Relaxed structures from a DFT study of interstitial H near the interface of amorphous Al2O3 on amorphous SiO2

They can include metastable forms and reference structures, such as a clean host or a free molecule. Learned potentials proposed many of the starting structures, and made any amorphous part.

A periodic cell (Al104HO296Si70, charge -1), relaxed in HSE06:
471
Lattice="11 11 0 -11 11 0 0 0 24.3453" pbc="T T T"
Al 2.339 8.444 0.072
Al -5.638 11.978 0.133
Al 2.44 19.214 0.097
Al 2.511 2.9 0.151
O 2.852 6.332 0.228
Si -3.863 7.391 0.24
Al 5.28 12.076 0.206
O 2.922 17.346 0.172
Si 7.079 7.452 0.261
Al 2.53 13.994 0.259
O 1.063 1.934 0.38
Si -2.105 5.129 0.423
O -6.774 8.682 0.357
O 4.135 8.734 0.358
Si -2.183 16.18 0.431
O 1.076 13.022 0.464
O -6.903 13.16 0.509
O -8.606 10.239 0.633
O 2.316 10.304 0.638
Al 5.973 15.773 0.619
Al -5.043 15.851 0.607
O 4.036 13.222 0.737
Al -10.078 11.181 0.76
Al 0.839 11.281 0.795
Al -0.472 2.787 0.856
Al -0.446 13.886 0.928
O -3.358 4.341 1.149
O -3.412 15.328 1.127
O -4.917 6.517 1.157
O 6.023 6.574 1.195
O 8.057 8.341 1.246
O 9.421 12.548 1.185
Al -1.185 18.75 1.228
Al -1.161 7.743 1.253
O -2.912 8.288 1.254
O -1.477 12.57 1.255
H 0.642 16.809 1.486
O -1.432 6.014 1.644
Al -7.153 9.959 1.621
Al 3.796 10.046 1.608
O 1.84 7.993 1.714
O 5.166 11.125 1.73
O -5.858 11.172 1.734
O -1.655 17.083 1.69
O 2.64 3.677 1.778
O 2.577 14.937 1.801
O 1.948 18.926 1.771
Al 2.378 6.322 1.956
Al 2.215 17.104 1.952
O -5.587 15.131 2.103
O 5.451 15.114 2.142
Al -6.821 13.941 2.187
O -0.07 3.534 2.405
O -10.366 10.851 2.51
O 0.612 10.879 2.545
Al 4.062 14.163 2.521
O 0.005 14.623 2.472
O -0.497 8.538 2.611
Al -2.479 12.268 2.59
Al 8.512 12.272 2.582
O -0.46 19.524 2.564
Al -3.601 9.085 2.824
Al 7.403 9.102 2.835
O -3.492 10.832 2.776
O 7.507 10.839 2.779
Al 1.298 20.165 2.85
Al -5.59 6.759 2.874
Al 5.434 6.767 2.941
O -5.206 8.452 2.925
Al 1.246 9.198 2.885
Al -0.564 16.263 2.902
Al -3.866 4.105 3.012
Al -0.675 5.129 3.005
O 1.196 5.523 2.973
O 5.815 8.442 3.016
Al -3.847 15.111 2.992
O -3.913 13.266 3.089
O 7.099 13.264 3.125
O 3.707 17.366 3.087
Al 1.525 3.673 3.203
O 3.684 6.437 3.199
O -7.916 9.888 3.196
O 3.063 9.858 3.19
Al 5.94 11.827 3.241
Al -5.069 11.852 3.248
Al 1.541 14.657 3.373
O 4.456 12.828 3.643
O -6.581 12.977 3.634
O 1.448 16.442 3.638
O -2.236 4.371 3.697
O -2.208 15.368 3.665
Al 0.333 0.855 3.919
O 1.655 1.994 3.916
O -4.619 5.635 3.923
O -4.622 16.604 3.938
Al 0.325 11.871 3.969
O -1.392 12.35 3.997
O 9.617 12.35 3.971
O 1.69 12.975 3.986
O -2.626 8.396 4.093
O 8.408 8.448 4.093
O 3.229 14.855 4.194
O -0.863 17.324 4.25
O -0.853 6.269 4.321
Al -0.819 7.995 4.338
Al -0.794 19.043 4.31
O 2.779 4.059 4.437
O 0.968 8.549 4.524
O 0.972 19.585 4.51
Al 2.992 16.663 4.632
Al 3.907 10.233 4.677
Al -7.13 10.303 4.691
O -5.439 10.838 4.683
O 5.591 10.774 4.683
Al 3.042 5.743 4.782
Al 3.278 13.207 5.02
Al -7.84 13.333 4.993
Al -1.895 5.197 5.344
Al -1.863 16.215 5.27
Al -1.587 2.383 5.396
O -0.132 3.338 5.405
Al -1.564 13.389 5.416
O -0.059 14.267 5.435
O -10.75 10.902 5.465
O 0.256 10.884 5.485
O -7.441 8.832 5.624
O 3.574 8.762 5.621
O -7.997 11.545 5.618
O 3.038 11.459 5.641
Al -4.829 5.943 5.728
O 4.417 5.708 5.826
Al -3.133 8.207 5.797
Al 7.903 8.225 5.796
O 4.34 16.682 5.772
Al -4.763 16.94 5.76
O -3.026 6.388 6.011
Al 1.881 8.314 5.965
O -2.982 17.398 5.984
Al 1.88 19.321 5.951
O -2.633 3.643 6.062
O 1.995 6.574 6.117
O -3.028 10.033 6.121
O 7.981 10.04 6.142
O -2.589 14.665 6.059
O -4.921 7.724 6.162
O 6.124 7.721 6.189
O -1.175 8.337 6.187
Al -4.491 11.036 6.228
Al 6.506 11.021 6.229
O 2.005 17.61 6.159
O -1.156 19.351 6.179
Al -1.312 10.43 6.446
Al 9.7 10.436 6.436
Al -9.402 11.146 6.59
Al 1.61 11.127 6.608
O -4.421 12.674 6.609
O 6.53 12.663 6.61
O -0.719 5.485 6.722
O -1.505 12.237 6.742
O 9.496 12.244 6.729
O -7.472 13.967 6.694
O 3.49 13.952 6.678
O -0.693 16.491 6.664
Al -6.284 8.534 6.891
Al 4.739 8.508 6.903
Al -0.037 3.934 7.019
Al -0.02 14.947 7.018
O -4.887 15.591 7.015
O 6.064 15.59 6.985
Al -3.861 14.175 7.142
Al 7.084 14.171 7.134
Al 4.304 15.557 7.232
Al 4.35 4.546 7.265
O -5.399 9.999 7.262
O 5.595 9.99 7.267
O -9.31 9.512 7.352
O 1.698 9.486 7.359
Al -1.192 6.917 7.607
Al -1.18 17.91 7.578
O 1.268 1.455 7.703
O 1.532 4.23 7.682
O 1.281 12.434 7.718
O 1.547 15.246 7.688
Al 1.839 5.937 7.831
Al 1.846 16.966 7.818
Al 2.506 2.81 8.238
O -0.885 10.483 8.185
O 10.115 10.493 8.179
Al -0.495 1.319 8.317
O 3.54 5.868 8.326
Al -0.486 12.315 8.321
Al 2.504 13.812 8.25
O 3.544 16.871 8.336
O -0.88 3.112 8.37
O -0.86 14.117 8.368
O 0.462 6.951 8.454
O -2.239 8.119 8.523
O 4.003 8.738 8.535
O -7.001 8.754 8.53
O 0.445 17.938 8.465
O -2.232 19.118 8.505
O -2.294 5.7 8.744
O -2.275 16.698 8.729
O -3.627 14.303 8.95
O 7.34 14.306 8.937
Al -8.575 9.38 9.008
Al 2.435 9.368 9.02
Al -5.3 9.602 9
Al 5.706 9.601 9.002
O -6.737 14.627 8.98
O 4.238 14.61 8.962
Al -2.074 9.713 9.221
Al 8.928 9.712 9.208
Al -2.038 4.05 9.324
O -3.689 10.382 9.329
O 7.313 10.384 9.329
Al -2.011 15.055 9.328
Al -3.259 6.999 9.406
Al -3.241 17.999 9.398
O -4.781 7.912 9.624
O 6.23 7.909 9.617
O -5.954 11.108 9.722
O 5.047 11.105 9.722
Al -5.155 14.65 9.827
Al 5.814 14.643 9.819
O 1.942 2.719 9.937
O 1.926 13.719 9.943
O -8.582 10.849 9.973
O 2.418 10.842 9.975
Al 3.726 5.321 10.112
Al 3.71 16.329 10.114
O -0.174 1.037 10.164
O 1.761 5.44 10.17
Al 0.681 6.861 10.23
O -0.176 12.032 10.169
O 1.759 16.446 10.19
Al 0.676 17.863 10.232
O 1.896 8.192 10.306
O 1.893 19.197 10.295
O -5.373 16.287 10.388
O 5.609 16.28 10.39
Al -4.343 11.635 10.515
Al 6.658 11.636 10.515
O -1.48 9.865 10.827
O 9.52 9.867 10.816
Al -9.428 12.232 10.803
Al 1.57 12.229 10.807
O -1.258 4.15 10.878
O -2.718 12.212 10.919
O 8.283 12.216 10.916
O -1.233 15.16 10.883
O -3.22 6.734 11.135
O 4.009 6.853 11.111
Al -6.989 10.816 11.108
Al 4.013 10.814 11.11
O -5.081 13.405 11.1
O 5.914 13.406 11.1
O -3.208 17.741 11.13
O 4.004 17.857 11.115
Al -5.144 6.958 11.213
Al 5.866 6.96 11.206
O -0.676 7.239 11.177
Si -1.356 11.41 11.192
Si 9.646 11.412 11.184
O -0.669 18.248 11.195
Al 1.537 3.948 11.273
Al 1.525 14.949 11.278
Si 2.936 7.96 11.613
Si 2.928 18.966 11.607
O 3.333 4.144 11.684
O 3.324 15.138 11.687
O -7.318 9.307 11.869
O 3.688 9.303 11.868
O -5.204 10.916 11.942
O 5.795 10.916 11.943
Si -1.943 7.061 12.137
O -7.925 11.962 12.075
O 3.072 11.96 12.073
Si -1.941 18.067 12.145
O 0.941 2.358 12.181
O 0.936 13.353 12.187
O -3.414 14.978 12.236
O -3.423 3.98 12.258
Si -1.841 4.279 12.379
Si -1.833 15.284 12.379
O 0.916 4.94 12.601
Si -4.566 13.955 12.595
Si 6.423 13.954 12.599
O 0.907 15.931 12.615
O -0.822 11.613 12.703
O 10.185 11.614 12.694
O 2.009 7.359 12.771
O -4.98 7.755 12.778
O 6.019 7.753 12.772
O 2 18.358 12.76
O -1.737 5.739 13.038
O -1.743 16.742 13.044
O -2.414 8.234 13.139
O -2.421 19.233 13.151
Si -0.219 1.998 13.294
Si 3.71 4.019 13.278
Si -0.224 12.999 13.3
O -5.687 14.857 13.334
O 5.301 14.852 13.34
Si 3.699 15.016 13.281
O -1.271 3.185 13.389
O -1.277 14.185 13.391
Si -4.909 11.238 13.497
Si 6.083 11.236 13.5
O -4.147 12.684 13.506
O 6.843 12.681 13.509
Si 1.649 5.97 13.565
Si 1.644 16.973 13.563
Si -7.756 12.096 13.704
Si 3.233 12.094 13.704
Si -3.912 8.404 13.783
Si 7.077 8.4 13.788
O 3.078 5.298 14.045
O -7.88 13.681 13.999
O 3.109 13.677 14.002
O 3.072 16.3 14.046
O -4.099 10.009 14.103
O 6.889 10.005 14.108
O -6.343 11.492 14.191
O 4.645 11.487 14.19
O -8.858 11.21 14.466
O 2.126 11.205 14.456
O 0.151 1.732 14.833
O 0.692 6.4 14.772
O 0.144 12.738 14.84
O 0.69 17.416 14.766
O -3.965 7.727 15.249
O 7.002 7.718 15.251
Si -9.936 11.647 15.592
Si 1.057 11.648 15.589
Si -0.007 6.535 16.202
O 0.242 10.399 16.156
Si -0.006 17.539 16.197
O 0.261 21.389 16.154
O -1.194 5.457 16.448
O -0.638 8.012 16.419
O -1.186 16.452 16.437
O -0.64 19.012 16.426
Si -4.141 7.849 16.841
Si 6.858 7.843 16.848
O -9.18 12.356 16.803
O 1.831 12.353 16.79
O -5.609 7.302 17.236
O 1.143 6.303 17.297
O 5.401 7.294 17.282
O -3.914 9.425 17.291
Si -0.312 9.354 17.253
O 7.099 9.42 17.28
O 1.148 17.311 17.288
Si -0.299 20.353 17.257
O -3.198 17.731 17.543
O -3.209 6.736 17.554
O -2.84 12.193 17.592
O 8.157 12.197 17.586
O 1.706 3.772 17.696
O 1.718 14.778 17.665
Si -2.153 16.527 17.744
Si -2.162 5.534 17.754
O -2.807 4.026 17.938
O -7.789 8.345 17.934
O 3.208 8.331 17.935
O -2.8 15.021 17.927
O -1.566 9.976 18.035
O 9.448 9.989 18.028
Si 1.864 2.241 18.127
Si -3.043 10.596 18.062
Si 7.967 10.595 18.05
Si 1.876 13.25 18.107
Si 1.851 5.263 18.283
O 3.41 5.705 18.314
Si -6.78 7.129 18.3
Si 4.215 7.122 18.33
Si 1.861 16.265 18.263
O 3.418 16.711 18.285
O 0.716 9.002 18.43
O 0.723 20.001 18.441
Si -2.988 13.531 18.571
Si 8.013 13.53 18.573
O -7.706 13.011 18.847
O 3.307 13.024 18.825
O -1.267 6.079 18.996
Si -8.791 9.001 19.011
Si 2.204 9.012 18.992
O -1.26 17.064 18.987
O 0.745 1.725 19.199
O 2.623 10.532 19.218
O 0.753 12.745 19.18
O -4.478 13.3 19.198
O 6.53 13.291 19.213
O -8.377 10.516 19.275
O -3.733 10.781 19.527
O 7.28 10.767 19.516
O 1.089 5.259 19.72
O 1.104 16.253 19.702
O -1.944 2.448 19.83
O -6.266 7.276 19.843
O -1.952 13.45 19.836
O 4.706 7.281 19.88
Si -7.681 11.801 19.924
Si 3.331 11.801 19.889
Si 6.337 11.949 20.124
Si -4.671 11.972 20.131
O -6.174 11.434 20.222
O 4.832 11.411 20.181
Si -0.356 5.752 20.297
Si -0.337 16.752 20.284
O 2.333 8.148 20.355
O 2.351 19.111 20.358
Si 0.786 1.428 20.81
Si 0.805 12.416 20.783
O -1.316 4.717 21.073
Si -7.317 7.506 21.065
Si 3.653 7.557 21.093
O -1.276 15.71 21.074
Si -1.438 3.143 21.219
O -0.032 11.127 21.245
O -8.628 12.248 21.184
O 2.388 12.235 21.152
Si -1.418 14.14 21.218
O -0.064 0.164 21.302
O -0.036 6.839 21.413
O -0.027 17.856 21.38
O 0.075 2.662 21.559
O 6.636 12.298 21.635
O -4.363 12.37 21.633
O 0.081 13.624 21.559
O 3.409 17.161 21.897
O 3.354 6.235 21.957
O -6.687 8.607 22.056
O 4.298 8.683 22.052
O -1.058 9.003 22.131
O -1.052 20.006 22.111
O -2.453 2.815 22.423
O -2.421 13.833 22.439
Si -0.877 10.548 22.517
Si 0.013 7.892 22.625
Si 10.1 10.535 22.559
Si -0.012 18.869 22.632
O -2.324 11.229 22.69
O 8.656 11.224 22.778
Si -3.282 12.513 22.807
Si 7.683 12.505 22.829
O 1.526 8.371 22.922
O 1.497 19.291 23.008
O 2.485 4.068 23.262
Si 3.405 5.378 23.326
O 2.536 15.045 23.268
Si 3.459 16.353 23.3
Si -5.933 9.133 23.352
Si 5.005 9.223 23.37
O -5.856 10.704 23.361
O 5.014 10.799 23.415
O -4.513 8.35 23.5
O 6.418 8.439 23.552
O -6.066 15.925 23.614
O 4.988 15.883 23.599
O -2.955 6.227 23.881
O -0.14 10.616 23.928
O -3.104 17.229 23.88
O -0.646 18.347 24.02
O -0.153 21.542 23.965
O -0.494 7.412 24.078
O -1.001 4.146 24.23
O -4.103 12.693 24.176
O 6.811 12.768 24.157
O -1.042 15.206 24.297
